Relaxed surfaces of LiGdCu2P2 (P-3m1)

Miller indices refer to the conventional cell with roughly a = 4.0 Å, c = 6.6 Å. A slab's termination, or an adsorbate's site, needn't be the most stable one. Unless it was free, the lattice is the bulk crystal's, which may come from another functional.

A (0001) slab (8 Cu, 4 Gd, 4 Li and 8 P atoms, net moment 28.1 μB), relaxed in r2SCAN:
24
Lattice="3.9768 0 0 0 6.888 0 0 0 28.6742" pbc="T T F"
Li 0 6.858 7.853
Cu 0 2.326 9.003
P 1.988 1.134 9.109
Cu 1.988 5.721 9.092
P 0 4.613 9.234
Gd 1.988 3.441 10.986
Gd 0 0.002 11.058
P 0 2.298 12.775
P 1.988 5.738 12.788
Cu 1.988 1.151 13.248
Cu 0 4.59 13.246
Li 1.988 3.446 14.324
Li 0 6.886 14.35
Cu 0 2.293 15.426
Cu 1.988 5.742 15.429
P 1.988 1.146 15.9
P 0 4.594 15.886
Gd 1.988 3.442 17.616
Gd 0 0.003 17.688
P 1.988 5.719 19.44
P 0 2.31 19.565
Cu 0 4.611 19.582
Cu 1.988 1.118 19.671
Li 1.988 3.474 20.822

A (01-12) slab (10 Cu, 5 Gd, 5 Li and 10 P atoms, net moment 35.1 μB), relaxed in r2SCAN:
30
Lattice="3.9768 0 0 0 9.5584 0 0 0 25.9153" pbc="T T F"
P 1.988 4.345 7.722
Li 1.988 7.035 8.018
Gd 0 2.334 8.164
Cu 0 5.294 8.296
P 1.988 0.284 8.469
Cu 0 8.772 8.642
P 0 6.877 10.002
Cu 1.988 1.618 10.459
Gd 1.988 4.812 10.54
Cu 1.988 8.076 10.488
Li 0 0.134 10.8
P 0 2.716 10.985
P 1.988 9.315 12.505
Cu 0 4.108 12.815
Li 1.988 2.482 12.958
Gd 0 7.261 12.958
Cu 0 0.856 13.1
P 1.988 5.207 13.41
P 0 2.247 14.93
Li 0 4.83 15.115
Gd 1.988 0.152 15.376
Cu 1.988 6.446 15.427
Cu 1.988 3.345 15.456
P 0 7.645 15.914
Cu 0 5.751 17.274
P 1.988 4.679 17.446
Cu 0 9.229 17.619
Gd 0 2.629 17.752
Li 1.988 7.487 17.897
P 1.988 0.619 18.194

A (01-11) slab (8 Cu, 4 Gd, 4 Li and 8 P atoms, net moment 28.2 μB), relaxed in r2SCAN with the first 10 atoms held:
24
Lattice="3.9768 0 0 -1.9884 7.4686 0 0 0 27.1286" pbc="T T F"
Cu 0 3.086 11.281
P 1.988 4.026 12.087
Gd 0 6.117 12.294
P 0 0.739 12.501
Cu 1.988 1.678 13.307
Li 0 3.176 13.822
Cu 1.988 4.674 14.337
P 0 5.614 15.143
Gd 0 0.236 15.35
P 1.988 2.327 15.557
Li 0 0.156 7.797
Cu 1.988 1.483 8.668
P 0 2.555 8.892
P 0 6.672 9.204
Gd 1.988 4.506 9.333
Cu 0 0.044 10.28
Li 1.988 1.576 10.963
Cu 0 3.242 16.393
Li 1.989 4.792 16.712
Cu 0 6.234 17.654
P 1.989 7.299 18.214
Gd 1.987 1.884 18.362
P 0 3.92 18.655
Cu 1.988 5.059 18.957

A (11-20) slab (12 Cu, 6 Gd, 6 Li and 12 P atoms, net moment 42 μB), relaxed in r2SCAN:
36
Lattice="6.6271 0 0 0 6.888 0 0 0 25.362" pbc="T T F"
P 5.116 1.279 7.651
Li 0 3.444 7.67
P 1.512 5.609 7.651
Cu 0.807 0.928 7.939
Gd 3.314 3.444 7.871
Cu 5.82 5.96 7.939
Gd 3.314 0 9.529
P 1.567 2.29 9.645
P 5.06 4.598 9.645
Cu 5.542 2.307 9.733
Cu 1.085 4.581 9.733
Li 0 0 9.985
P 5.058 1.136 11.688
Cu 1.244 1.183 11.678
Gd 3.314 3.444 11.705
Cu 5.383 5.705 11.678
P 1.569 5.752 11.688
Li 0 3.444 11.778
Li 0 0 13.584
Gd 3.314 0 13.657
P 1.569 2.308 13.674
Cu 5.383 2.261 13.684
Cu 1.244 4.627 13.684
P 5.058 4.58 13.674
Li 0 3.444 15.377
Cu 1.085 1.137 15.629
Cu 5.542 5.751 15.629
P 5.06 1.154 15.717
P 1.567 5.734 15.717
Gd 3.314 3.444 15.833
Cu 5.82 2.516 17.423
Cu 0.807 4.372 17.423
Gd 3.314 0 17.491
Li 0 0 17.692
P 1.512 2.165 17.711
P 5.116 4.723 17.711
